Relaxed point defects in RbTmBr4 (C2/c)

Each is one defect in a periodic cell, named by the atoms that it adds and removes. Nearby atoms may have rearranged, and its site needn't be the most stable one. Unless it was free, the lattice is the bulk crystal's, which may come from another functional.

One Br vacancy (Br31Rb8Tm8, charge +1), relaxed in r2SCAN+rVV10:
47
Lattice="-7.6902 -7.5243 6.9086 7.6902 -7.5243 -6.9086 5.6846 0 12.7749" pbc="T T T"
Br 5.235 -6.445 -4.705
Br 7.906 -7.801 -2.542
Tm 5.46 -6.734 -1.98
Br 2.492 -12.067 -1.939
Br 4.49 -4.295 -1.786
Br 3.491 -8.359 -1.252
Br 6.304 -6.614 0.63
Br 6.351 -10.457 0.701
Br 1.239 -13.964 1.011
Tm 4.503 -8.673 1.418
Rb -0.715 -10.778 1.52
Rb 4.676 -3.367 1.487
Br 1.332 -2.856 1.495
Tm -0.518 -0.969 1.707
Br 2.614 -10.494 1.843
Br 2.756 -6.555 2.058
Br -2.415 -2.635 2.6
Br 5.291 -8.512 4.041
Br 5.385 -4.652 4.47
Rb 3.658 -11.79 4.775
Tm 3.441 -6.443 4.77
Rb -1.825 -5.072 4.948
Br 1.535 -4.6 5.078
Br 1.655 -8.558 5.324
Br 4.079 -6.608 7.456
Rb 7.668 -10.854 7.731
Br 4.28 -10.443 7.763
Tm 2.288 -8.694 8.049
Br 5.487 -2.861 8.115
Br 0.377 -10.579 8.188
Rb 2.074 -3.383 8.205
Br 0.448 -6.637 8.656
Br 2.838 -8.609 10.777
Tm 6.274 -13.925 11.069
Br 3.17 -4.756 11.127
Rb 6.534 -4.088 11.104
Br 4.293 -12.177 11.349
Rb 0.985 -11.707 11.323
Tm 1.121 -6.458 11.368
Br -0.657 -4.455 11.507
Br 4.505 -0.996 11.81
Br -0.838 -8.416 11.955
Br 1.649 -6.563 14.105
Br 1.633 -10.461 14.376
Tm -0.258 -8.602 14.664
Br -2.027 -6.51 15.27
Br 0.444 -8.435 17.381

One Br vacancy (Br31Rb8Tm8, charge -1), loosely relaxed in r2SCAN+rVV10:
47
Lattice="-7.6902 -7.5243 6.9086 7.6902 -7.5243 -6.9086 5.6846 0 12.7749" pbc="T T T"
Br 5.194 -6.452 -4.64
Br 7.761 -8.304 -2.698
Tm 5.877 -6.387 -1.974
Br 3.889 -4.641 -1.592
Br 2.555 -12.352 -1.51
Br 4.072 -8.485 -1.327
Br 6.511 -6.549 0.765
Br 6.564 -10.468 1.046
Tm 4.687 -8.595 1.387
Rb 4.665 -3.306 1.365
Br 1.336 -2.748 1.371
Tm -0.578 -0.845 1.403
Rb -0.507 -11.178 1.483
Br 2.73 -10.353 1.783
Br 2.847 -6.52 1.995
Br 5.294 -8.467 4.102
Br 5.358 -4.6 4.395
Br 0.022 -11.975 4.731
Rb 3.448 -11.742 4.744
Tm 3.438 -6.424 4.712
Rb -1.815 -3.948 4.746
Br 1.517 -4.594 5.04
Br 1.627 -8.482 5.344
Br 4.053 -6.537 7.426
Br 4.215 -10.375 7.702
Br 5.694 -3.115 8.001
Rb 7.478 -11.197 8.121
Tm 2.251 -8.61 8.061
Rb 2.279 -3.315 8.114
Br 0.358 -10.47 8.358
Br 0.407 -6.565 8.686
Br 2.856 -8.527 10.767
Br 2.999 -4.733 11.067
Br 4.343 -12.149 11.18
Rb 6.268 -4.079 11.176
Tm 6.187 -14.123 11.351
Rb 1.026 -11.7 11.449
Tm 1.018 -6.467 11.415
Br 4.271 -1.128 11.478
Br -0.84 -4.576 11.744
Br -0.787 -8.533 11.984
Br 1.641 -6.585 14.122
Br 1.848 -10.374 14.407
Br 3.019 -2.677 14.545
Tm -0.203 -8.661 14.751
Br -2.067 -6.72 15.305
Br 0.402 -8.581 17.434

One interstitial Br atom (Br33Rb8Tm8, charge +1), relaxed in r2SCAN+rVV10:
49
Lattice="-7.6902 -7.5243 6.9086 7.6902 -7.5243 -6.9086 5.6846 0 12.7749" pbc="T T T"
Br 5.232 -6.652 -4.667
Br 7.477 -8.671 -2.403
Br 2.487 -11.964 -2.197
Tm 5.657 -6.583 -1.949
Br 4.164 -4.398 -1.706
Br 3.759 -8.411 -1.301
Br 6.441 -6.593 0.697
Br 6.412 -10.517 0.974
Tm 4.596 -8.62 1.393
Rb 4.72 -3.347 1.484
Br 1.359 -3 1.525
Br 2.612 -10.365 1.708
Tm -0.507 -1.117 1.724
Rb -0.776 -10.163 1.794
Br 2.851 -6.509 2.021
Br 1.174 -13.511 2.478
Br 5.346 -8.493 4.053
Br 5.464 -4.631 4.483
Br 0.167 -12.318 4.576
Rb 3.641 -11.673 4.686
Tm 3.513 -6.43 4.734
Rb -1.824 -4.36 4.857
Br 1.548 -4.664 5.053
Br 1.717 -8.565 5.25
Br -5.533 -7.1 7.365
Br 4.121 -6.646 7.429
Rb 7.611 -10.648 7.517
Br 4.234 -10.536 7.793
Tm 2.294 -8.705 7.977
Br 0.385 -10.592 8.104
Rb 2.111 -3.376 8.094
Br 5.456 -2.825 8.096
Br 0.447 -6.665 8.556
Br 2.845 -8.631 10.711
Tm 6.356 -13.879 10.841
Br 3.111 -4.753 11
Rb 6.425 -4.081 11.098
Rb 1.166 -11.806 11.18
Tm 1.102 -6.484 11.255
Br -0.725 -4.545 11.459
Br 4.561 -12.194 11.833
Br -0.844 -8.478 11.811
Br 4.668 -0.903 11.768
Br 1.632 -6.612 13.981
Br 1.579 -10.561 14.283
Tm -0.264 -8.647 14.492
Br 3.288 -2.956 14.601
Br -2.05 -6.507 15.146
Br 0.519 -8.42 17.172

One interstitial Br atom (Br33Rb8Tm8, charge -1), relaxed in r2SCAN+rVV10:
49
Lattice="-7.6902 -7.5243 6.9086 7.6902 -7.5243 -6.9086 5.6846 0 12.7749" pbc="T T T"
Br 5.209 -6.583 -4.666
Br 7.675 -8.404 -2.532
Br 2.837 -12.32 -1.925
Tm 5.698 -6.48 -1.901
Br 3.641 -4.795 -1.683
Br 3.978 -8.625 -1.226
Br 6.27 -6.539 0.787
Br 1.283 -14.113 1.058
Br 9.94 -6.829 1.083
Br 6.556 -10.42 1.182
Rb 4.665 -3.404 1.279
Br 1.293 -2.924 1.357
Tm 4.578 -8.675 1.542
Rb -0.59 -10.934 1.635
Tm -0.601 -1.065 1.655
Br 2.744 -10.526 2.084
Br 2.775 -6.552 2.095
Br 5.348 -8.365 4.178
Br 5.58 -4.558 4.328
Br -0.219 -12.017 4.766
Tm 3.574 -6.269 4.77
Rb -1.567 -4.115 5.006
Br 1.783 -4.308 5.076
Br 1.641 -8.249 5.336
Rb 3.125 -12.457 5.4
Br 4.115 -6.417 7.477
Br 4.166 -10.277 7.787
Rb 7.499 -10.943 7.882
Tm 2.235 -8.444 8.032
Br 5.654 -2.929 8.002
Rb 2.265 -2.58 8.019
Br 0.304 -10.277 8.278
Br 0.345 -6.426 8.591
Rb 1.351 -12.505 10.609
Br 2.835 -8.245 10.725
Br 2.679 -4.304 10.983
Rb 6.034 -4.137 11.099
Br 4.687 -12.045 11.294
Tm 0.897 -6.274 11.297
Br -1.11 -4.564 11.741
Br 4.504 -0.897 11.704
Br -0.866 -8.376 11.903
Br 1.765 -10.52 13.981
Br 1.706 -6.548 13.971
Tm -0.08 -8.686 14.535
Br 3.183 -2.919 14.734
Br -1.78 -6.56 15.289
Br 0.519 -8.63 17.305
Tm -1.213 -6.496 17.973

One interstitial Rb atom (Br32Rb9Tm8, charge +1), relaxed in r2SCAN+rVV10:
49
Lattice="-7.6902 -7.5243 6.9086 7.6902 -7.5243 -6.9086 5.6846 0 12.7749" pbc="T T T"
Br 5.324 -6.515 -4.607
Br 7.68 -8.621 -2.553
Br 2.225 -11.934 -1.952
Tm 6.073 -6.399 -1.936
Br 4.444 -4.314 -1.632
Br 4.055 -8.271 -1.375
Br 6.564 -6.596 0.824
Br 1.155 -14.049 0.998
Br 6.371 -10.511 1.119
Tm 4.57 -8.534 1.333
Br 1.314 -2.917 1.343
Br 2.531 -10.215 1.516
Rb 4.647 -3.214 1.529
Tm -0.626 -1.123 1.623
Rb -0.681 -10.98 1.67
Br 2.833 -6.419 1.96
Br 5.216 -8.426 4.041
Rb 3.948 -11.753 4.061
Br 5.114 -4.524 4.562
Br 0.624 -12.433 4.74
Tm 3.282 -6.466 4.709
Rb -2.037 -4.161 4.929
Br 1.304 -4.729 5.091
Br 1.521 -8.588 5.3
Br 4.085 -10.639 7.37
Br 4.047 -6.729 7.395
Rb 7.459 -10.822 7.703
Rb 2.258 -13.408 7.915
Tm 2.228 -8.758 7.975
Br 5.523 -2.849 8.093
Rb 2.129 -3.643 8.171
Br 0.363 -10.658 8.467
Br 0.415 -6.757 8.687
Br 2.908 -8.733 10.683
Br 3.333 -4.942 11.036
Rb 6.651 -4.186 11.014
Tm 6.167 -13.933 11.09
Br 4.002 -12.345 11.272
Tm 1.252 -6.56 11.371
Br -0.461 -4.506 11.507
Rb 0.702 -11.687 11.723
Br 4.466 -1.048 11.669
Br -0.765 -8.458 11.997
Br 1.679 -6.579 14.112
Br 1.704 -10.445 14.582
Br 3.081 -2.881 14.649
Tm -0.192 -8.594 14.72
Br -2.033 -6.515 15.226
Br 0.416 -8.346 17.416

Br in place of one Tm atom (Br33Rb8Tm7, charge +2), loosely relaxed in r2SCAN+rVV10:
48
Lattice="-7.6902 -7.5243 6.9086 7.6902 -7.5243 -6.9086 5.6846 0 12.7749" pbc="T T T"
Br 7.067 -9.161 -2.298
Br 4.328 -4.447 -2.211
Tm 5.876 -6.639 -2.055
Br 2.173 -11.853 -1.419
Br 3.516 -8.08 -1.302
Br 6.271 -10.249 0.716
Br 6.312 -6.396 0.659
Rb 4.669 -3.217 1.088
Tm 4.418 -8.37 1.319
Br 1.135 -3.448 1.526
Br -0.605 -1.586 1.566
Rb -0.718 -11.162 1.744
Br 2.512 -10.108 1.901
Br 2.667 -6.181 1.984
Br 5.257 -8.143 3.94
Br 0.472 -12.891 4.418
Br 5.132 -4.166 4.421
Br -4.689 -7.999 4.604
Rb 3.604 -11.505 4.795
Tm 3.398 -6.18 4.76
Rb -2.111 -5.029 5.09
Br 1.293 -4.621 5.174
Br 1.699 -8.363 5.315
Br 4.086 -6.358 7.437
Br 4.175 -10.274 7.89
Tm 2.236 -8.438 8.039
Br 10.905 -7.142 7.996
Rb 7.503 -10.649 8.055
Br -6.419 -7.156 8.066
Rb 2.083 -3.13 8.082
Br 0.285 -10.259 8.181
Br 0.373 -6.371 8.664
Br 5.798 -2.567 8.817
Br 2.745 -8.401 10.789
Br 3.23 -4.671 10.885
Rb 6.662 -5.335 11.109
Tm 6.381 -14.043 11.246
Rb 0.893 -11.583 11.196
Tm 1.086 -6.188 11.321
Br 5.222 -1.696 11.396
Br 4.036 -12.916 11.708
Br -0.595 -4.138 11.68
Br -0.831 -8.102 12.187
Br 1.841 -6.209 14.089
Br 1.682 -10.259 14.21
Br 3.343 -3.387 14.473
Tm 0.067 -8.26 14.775
Br -1.849 -6.343 15.453

Br in place of one Tm atom (Br33Rb8Tm7, charge -2), relaxed in r2SCAN+rVV10:
48
Lattice="-7.6902 -7.5243 6.9086 7.6902 -7.5243 -6.9086 5.6846 0 12.7749" pbc="T T T"
Br 5.307 -6.634 -4.457
Br 2.653 -12.284 -2.154
Br 7.94 -8.351 -1.897
Tm 5.933 -6.525 -1.901
Br 3.817 -4.801 -1.479
Br 4.011 -8.526 -1.214
Br 1.16 -14.075 0.84
Br 6.429 -6.604 1.003
Br 6.409 -10.581 1.228
Rb 4.983 -3.54 1.319
Tm 4.594 -8.632 1.471
Br 1.974 -2.577 1.573
Rb -0.65 -11.331 1.672
Br -0.542 -2.689 1.676
Br 2.548 -10.332 1.766
Br 2.79 -6.525 2.102
Br 5.162 -8.557 4.208
Br 5.467 -4.686 4.465
Rb 3.29 -11.952 4.59
Tm 3.437 -6.394 4.782
Rb -1.749 -3.75 4.79
Br -0.088 -11.916 4.962
Br 1.583 -4.528 5.188
Br 1.525 -8.395 5.368
Br 4.007 -10.49 7.533
Br 4.112 -6.578 7.469
Rb 7.205 -10.947 7.84
Tm 2.235 -8.568 8.038
Br 5.671 -2.994 7.968
Rb 2.196 -2.69 8.033
Br 0.462 -10.487 8.539
Br 0.359 -6.575 8.61
Br 2.94 -8.397 10.708
Br 2.9 -4.529 10.87
Tm 6.218 -13.99 11.062
Br 4.566 -11.847 11.126
Br 4.204 -0.763 11.077
Tm 1.04 -6.389 11.3
Rb 6.227 -3.674 11.334
Rb 1.2 -11.947 11.467
Br -0.964 -4.654 11.635
Br -0.711 -8.54 11.865
Br 1.696 -6.56 13.969
Br 1.83 -10.379 14.339
Br 2.621 -2.78 14.547
Tm -0.167 -8.611 14.604
Br -1.945 -6.529 15.065
Br 0.441 -8.48 17.285

Rb in place of one Br atom (Br31Rb9Tm8, charge -2, atomic moments summing to 1.5 μB), loosely relaxed in r2SCAN+rVV10:
48
Lattice="-7.6902 -7.5243 6.9086 7.6902 -7.5243 -6.9086 5.6846 0 12.7749" pbc="T T T"
Tm 7.056 -8.31 -4.943
Br 7.935 -8.537 -2.296
Tm 6.064 -6.425 -2.226
Br 2.656 -12.233 -2.138
Br 3.858 -4.782 -1.508
Br 4.181 -8.527 -1.278
Br 6.532 -6.488 0.725
Br 1.368 -14.033 1.013
Br 6.927 -10.294 1.181
Tm 4.839 -8.617 1.393
Br 1.331 -2.71 1.499
Rb -0.28 -11.068 1.618
Br 3.115 -10.705 1.583
Rb 4.453 -3.834 1.805
Br 2.864 -6.82 2.164
Br 5.257 -8.794 4.205
Br -5.144 -8.513 4.644
Rb 2.885 -11.958 4.728
Br 5.583 -4.999 4.674
Tm 3.496 -6.784 5.015
Br 1.646 -4.797 5.012
Br 1.406 -8.711 5.063
Rb -1.679 -3.968 5.071
Rb -1.778 -9.677 5.248
Rb 7.428 -10.867 7.651
Br 3.916 -10.575 7.672
Br 4.263 -6.557 7.711
Tm 2.217 -8.477 7.759
Br 10.691 -6.393 7.936
Rb 2.515 -3.41 7.893
Br 5.867 -3.044 8.155
Br -0.006 -10.13 8.258
Br 0.407 -6.409 8.531
Br 2.768 -8.416 10.617
Tm 6.351 -13.978 11.118
Br 2.73 -4.444 11.098
Rb 1.13 -11.533 11.211
Br 4.524 -12.042 11.305
Tm 0.934 -6.429 11.258
Rb 6.178 -4.07 11.367
Br -1.196 -4.855 11.649
Br 4.552 -0.897 11.827
Br -0.76 -8.593 11.996
Br 1.615 -6.468 13.996
Br 2.057 -10.243 14.368
Tm -0.042 -8.625 14.691
Br 3.177 -2.77 14.82
Br -1.973 -6.678 15.305

Tm in place of one Br atom (Br31Rb8Tm9, charge -2, atomic moments summing to 1.2 μB), relaxed in r2SCAN+rVV10:
48
Lattice="-7.6902 -7.5243 6.9086 7.6902 -7.5243 -6.9086 5.6846 0 12.7749" pbc="T T T"
Tm 7.218 -8.091 -5.568
Br 7.625 -8.283 -2.601
Tm 5.717 -6.437 -1.995
Br 2.504 -12.469 -1.487
Br 3.589 -4.861 -1.509
Br 3.991 -8.626 -1.275
Br 6.398 -6.578 0.747
Br 6.647 -10.439 1.125
Rb 4.997 -3.19 1.121
Rb -0.508 -11.273 1.393
Tm 4.672 -8.67 1.437
Br 1.762 -2.262 1.412
Br 2.808 -10.531 1.887
Br 2.779 -6.642 2.02
Br 5.327 -8.442 4.124
Br 5.329 -4.571 4.294
Tm 3.452 -6.425 4.705
Br -0.283 -11.877 4.773
Br -5.251 -8.504 4.806
Rb 3.285 -12.101 4.905
Rb -1.792 -3.997 4.905
Br 1.534 -4.586 5.008
Br 1.667 -8.482 5.418
Br 4.075 -6.458 7.418
Tm -5.236 -7.09 7.461
Br 4.459 -10.204 7.595
Rb 7.757 -11.059 7.985
Tm 2.377 -8.618 8.122
Br 10.736 -6.467 8.109
Rb 2.353 -3.333 8.075
Br 5.762 -3.067 8.198
Br 0.686 -10.661 8.433
Br 0.432 -6.676 8.71
Br 2.929 -8.466 10.832
Tm 5.897 -14.192 11.019
Br 4.227 -12.006 11.029
Br 2.915 -4.698 11.06
Tm 0.975 -6.493 11.447
Rb 6.093 -3.835 11.534
Br 4.002 -1.036 11.475
Rb 0.982 -11.604 11.711
Br -0.893 -4.605 11.736
Br -0.744 -8.553 12.095
Br 1.659 -6.501 14.164
Br 1.938 -10.209 14.57
Br 3.523 -2.901 14.582
Tm -0.199 -8.529 14.935
Br -2.125 -6.538 15.064

Ba in place of one Rb atom (BaBr32Rb7Tm8, charge +1), relaxed in r2SCAN+rVV10:
48
Lattice="-7.6902 -7.5243 6.9086 7.6902 -7.5243 -6.9086 5.6846 0 12.7749" pbc="T T T"
Br 5.256 -6.499 -4.667
Br 7.662 -8.463 -2.533
Br 2.516 -12.082 -1.93
Tm 5.799 -6.464 -1.892
Br 3.964 -4.556 -1.659
Br 3.952 -8.476 -1.35
Br 6.461 -6.593 0.776
Br 1.228 -14.024 1.077
Br 6.369 -10.546 1.104
Tm 4.579 -8.594 1.373
Rb 4.675 -3.323 1.436
Br 1.343 -2.86 1.359
Ba -0.604 -11.236 1.66
Br 2.48 -10.304 1.706
Tm -0.603 -1.099 1.659
Br 2.803 -6.504 1.989
Br 5.199 -8.529 4.068
Br 5.397 -4.654 4.431
Br 0.061 -12.118 4.668
Rb 3.462 -11.663 4.716
Br -5.164 -8.479 4.665
Tm 3.426 -6.423 4.72
Rb -1.798 -4.274 4.922
Br 1.546 -4.554 4.994
Br 1.59 -8.478 5.333
Br 4.063 -6.576 7.424
Rb 7.487 -10.844 7.754
Br 4.141 -10.485 7.788
Tm 2.236 -8.627 8.045
Rb 2.239 -3.335 8.044
Br 5.799 -3.027 8.073
Br 0.327 -10.48 8.307
Br 0.414 -6.57 8.666
Br 2.883 -8.477 10.758
Tm 6.366 -13.992 11.077
Br 2.93 -4.552 11.096
Rb 6.274 -4.279 11.165
Br 4.415 -12.12 11.427
Rb 1.015 -11.657 11.377
Tm 1.048 -6.42 11.37
Br -0.919 -4.646 11.663
Br 4.503 -0.94 11.719
Br -0.727 -8.523 12.022
Br 1.669 -6.503 14.102
Br 1.998 -10.301 14.387
Tm -0.104 -8.595 14.717
Br 3.129 -2.853 14.732
Br -1.987 -6.596 15.318

Ba in place of one Rb atom (BaBr32Rb7Tm8, charge -1, atomic moments summing to 1.5 μB), relaxed in r2SCAN+rVV10:
48
Lattice="-7.6902 -7.5243 6.9086 7.6902 -7.5243 -6.9086 5.6846 0 12.7749" pbc="T T T"
Br 5.251 -6.561 -4.628
Br 7.653 -8.555 -2.517
Br 2.587 -12.24 -1.966
Tm 5.741 -6.647 -1.703
Br 3.805 -8.661 -1.61
Br 3.887 -4.721 -1.627
Br 6.596 -6.47 0.932
Br 1.232 -14.089 1.033
Br 6.418 -10.441 0.99
Tm 4.602 -8.439 1.062
Rb 4.691 -3.373 1.331
Br 1.333 -2.887 1.462
Br 2.402 -10.18 1.588
Ba -0.601 -11.371 1.653
Tm -0.606 -1.07 1.657
Br 2.794 -6.419 1.923
Br 5.163 -8.503 3.933
Br 5.371 -4.603 4.421
Rb 3.431 -11.535 4.548
Tm 3.456 -6.454 4.632
Br 0.04 -12.212 4.669
Br -5.014 -8.661 4.928
Rb -1.804 -4.18 4.855
Br 1.53 -4.624 5.018
Br 1.568 -8.458 5.341
Br 4.063 -6.552 7.376
Br 4.131 -10.424 7.689
Rb 7.469 -10.896 7.848
Tm 2.237 -8.584 8.049
Rb 2.243 -3.349 8.044
Br 5.76 -2.925 8.19
Br 0.341 -10.42 8.412
Br 0.415 -6.549 8.717
Br 2.909 -8.452 10.756
Br 2.942 -4.615 11.076
Rb 6.275 -4.184 11.238
Br 4.427 -12.221 11.418
Tm 1.018 -6.449 11.46
Rb 1.038 -11.529 11.554
Br -0.899 -4.6 11.668
Br 4.515 -1.037 11.697
Br -0.687 -8.5 12.159
Br 1.678 -6.412 14.17
Br 2.085 -10.17 14.505
Br 3.134 -2.879 14.633
Tm -0.122 -8.439 15.03
Br -2.123 -6.477 15.157
Tm -1.267 -6.649 17.792

Ba in place of one Rb atom (BaBr32Rb7Tm8, atomic moments summing to 0.7 μB), relaxed in r2SCAN+rVV10:
48
Lattice="-7.6902 -7.5243 6.9086 7.6902 -7.5243 -6.9086 5.6846 0 12.7749" pbc="T T T"
Br 5.252 -6.52 -4.706
Br 7.656 -8.513 -2.526
Br 2.553 -12.139 -1.915
Tm 5.782 -6.518 -1.9
Br 3.922 -4.616 -1.678
Br 3.908 -8.535 -1.452
Br 6.451 -6.533 0.785
Br 1.23 -14.049 1.111
Br 6.388 -10.51 1.056
Tm 4.578 -8.546 1.242
Rb 4.689 -3.364 1.357
Br 1.346 -2.879 1.407
Br 2.449 -10.251 1.632
Ba -0.602 -11.296 1.652
Tm -0.605 -1.094 1.658
Br 2.781 -6.483 1.954
Br 5.174 -8.521 4.003
Br 5.38 -4.632 4.406
Rb 3.455 -11.587 4.611
Br 0.077 -12.17 4.659
Tm 3.434 -6.437 4.674
Br -5.112 -8.537 4.775
Rb -1.798 -4.225 4.884
Br 1.541 -4.581 5.005
Br 1.571 -8.464 5.338
Br 4.061 -6.559 7.396
Br 4.132 -10.46 7.729
Rb 7.472 -10.892 7.823
Tm 2.238 -8.605 8.048
Rb 2.243 -3.346 8.045
Br 5.789 -2.994 8.125
Br 0.34 -10.457 8.37
Br 0.417 -6.556 8.695
Br 2.905 -8.46 10.757
Br 2.93 -4.576 11.089
Rb 6.269 -4.227 11.209
Br 4.392 -12.179 11.428
Tm 1.039 -6.435 11.419
Rb 1.015 -11.584 11.49
Br -0.91 -4.63 11.68
Br 4.51 -0.994 11.708
Br -0.698 -8.519 12.092
Br 1.692 -6.477 14.139
Br 2.037 -10.241 14.46
Br 3.123 -2.872 14.688
Tm -0.1 -8.544 14.857
Br -1.981 -6.536 15.301
Tm -1.307 -6.524 17.984

Ba in place of one Rb atom (BaBr32Rb7Tm8, charge +1), relaxed in HSE06:
48
Lattice="-7.6902 -7.5243 6.9086 7.6902 -7.5243 -6.9086 5.6846 0 12.7749" pbc="T T T"
Br 5.267 -6.5 -4.663
Br 7.687 -8.425 -2.547
Br 2.495 -12.063 -1.952
Tm 5.803 -6.456 -1.899
Br 3.985 -4.537 -1.639
Br 3.937 -8.43 -1.327
Br 6.47 -6.644 0.765
Br 1.215 -14.027 1.071
Br 6.365 -10.55 1.075
Br 1.322 -2.884 1.338
Tm 4.572 -8.613 1.383
Rb 4.677 -3.224 1.435
Ba -0.603 -11.212 1.658
Br 2.475 -10.337 1.723
Tm -0.604 -1.104 1.66
Br 2.792 -6.536 2.001
Br 5.223 -8.496 4.061
Br 5.378 -4.631 4.406
Br 0.045 -12.096 4.624
Br -5.148 -8.432 4.644
Rb 3.467 -11.749 4.713
Tm 3.427 -6.416 4.721
Rb -1.796 -4.379 4.923
Br 1.566 -4.534 5.02
Br 1.571 -8.443 5.346
Br 4.084 -6.608 7.409
Rb 7.485 -10.746 7.751
Br 4.123 -10.5 7.761
Tm 2.237 -8.629 8.046
Rb 2.239 -3.241 8.044
Br 5.805 -3.029 8.104
Br 0.346 -10.494 8.334
Br 0.392 -6.605 8.681
Br 2.902 -8.441 10.746
Tm 6.362 -13.982 11.082
Br 2.91 -4.532 11.07
Rb 6.271 -4.383 11.167
Rb 1.01 -11.743 11.381
Tm 1.047 -6.413 11.37
Br 4.43 -12.098 11.469
Br -0.901 -4.625 11.685
Br 4.48 -0.903 11.733
Br -0.749 -8.493 12.03
Br 1.68 -6.533 14.09
Br 2.003 -10.335 14.37
Tm -0.097 -8.612 14.709
Br 3.15 -2.88 14.755
Br -1.998 -6.647 15.327

Ba in place of one Rb atom (BaBr32Rb7Tm8, charge -1, atomic moments summing to 1.5 μB), relaxed in HSE06:
48
Lattice="-7.6902 -7.5243 6.9086 7.6902 -7.5243 -6.9086 5.6846 0 12.7749" pbc="T T T"
Br 5.255 -6.566 -4.619
Br 7.675 -8.535 -2.525
Br 2.566 -12.226 -2.001
Tm 5.741 -6.653 -1.706
Br 3.781 -8.625 -1.585
Br 3.907 -4.707 -1.594
Br 6.621 -6.506 0.909
Br 1.227 -14.094 1.023
Br 6.398 -10.457 0.964
Tm 4.605 -8.44 1.067
Rb 4.694 -3.287 1.33
Br 1.313 -2.909 1.444
Br 2.408 -10.194 1.609
Ba -0.601 -11.363 1.654
Tm -0.605 -1.067 1.658
Br 2.78 -6.441 1.933
Br 5.173 -8.489 3.925
Br 5.348 -4.575 4.404
Rb 3.438 -11.601 4.547
Tm 3.458 -6.449 4.632
Br 0.024 -12.206 4.656
Br -4.988 -8.624 4.904
Rb -1.802 -4.268 4.854
Br 1.551 -4.603 5.044
Br 1.551 -8.426 5.351
Br 4.088 -6.579 7.363
Br 4.113 -10.438 7.67
Rb 7.468 -10.809 7.847
Tm 2.237 -8.581 8.048
Rb 2.243 -3.253 8.042
Br 5.781 -2.941 8.216
Br 0.359 -10.434 8.432
Br 0.388 -6.576 8.728
Br 2.926 -8.42 10.745
Br 2.92 -4.595 11.048
Rb 6.273 -4.273 11.24
Br 4.443 -12.214 11.432
Tm 1.015 -6.444 11.459
Rb 1.031 -11.597 11.557
Br -0.878 -4.573 11.685
Br 4.494 -1.016 11.706
Br -0.695 -8.488 12.168
Br 1.691 -6.434 14.159
Br 2.08 -10.183 14.485
Br 3.156 -2.903 14.652
Tm -0.125 -8.439 15.026
Br -2.15 -6.514 15.181
Tm -1.266 -6.655 17.794

Ba in place of one Rb atom (BaBr32Rb7Tm8, atomic moments summing to 0.8 μB), relaxed in HSE06:
48
Lattice="-7.6902 -7.5243 6.9086 7.6902 -7.5243 -6.9086 5.6846 0 12.7749" pbc="T T T"
Br 5.283 -6.571 -4.589
Br 7.665 -8.576 -2.487
Br 2.546 -12.173 -1.952
Tm 5.752 -6.652 -1.664
Br 3.756 -8.581 -1.566
Br 4.012 -4.594 -1.637
Br 6.634 -6.52 0.947
Br 6.36 -10.492 1.001
Br 1.25 -14.086 1.109
Tm 4.607 -8.441 1.085
Br 1.341 -2.869 1.348
Rb 4.692 -3.321 1.39
Br 2.39 -10.196 1.611
Tm -0.629 -1.119 1.727
Ba -0.588 -11.32 1.849
Br 2.784 -6.44 1.928
Br 5.188 -8.482 3.938
Br 5.344 -4.561 4.443
Rb 3.487 -11.558 4.535
Tm 3.46 -6.448 4.631
Br 0.128 -12.288 4.737
Br -5.158 -8.486 4.666
Rb -1.791 -4.321 4.907
Br 1.546 -4.603 5.01
Br 1.559 -8.437 5.333
Br 4.092 -6.601 7.364
Br 4.096 -10.504 7.722
Rb 7.479 -10.711 7.849
Tm 2.246 -8.598 8.023
Rb 2.179 -3.234 7.998
Br 5.766 -3.007 8.135
Br 0.324 -10.408 8.388
Br 0.396 -6.564 8.688
Br 2.911 -8.428 10.732
Br 2.928 -4.545 11.028
Tm 6.355 -14.017 11.139
Rb 6.317 -4.393 11.198
Rb 1.015 -11.786 11.367
Tm 1.053 -6.406 11.376
Br 4.47 -12.091 11.544
Br -0.876 -4.606 11.744
Br 4.478 -0.933 11.763
Br -0.744 -8.49 12.044
Br 1.691 -6.549 14.097
Br 1.974 -10.35 14.369
Tm -0.104 -8.614 14.731
Br 3.177 -2.983 14.673
Br -1.997 -6.635 15.368
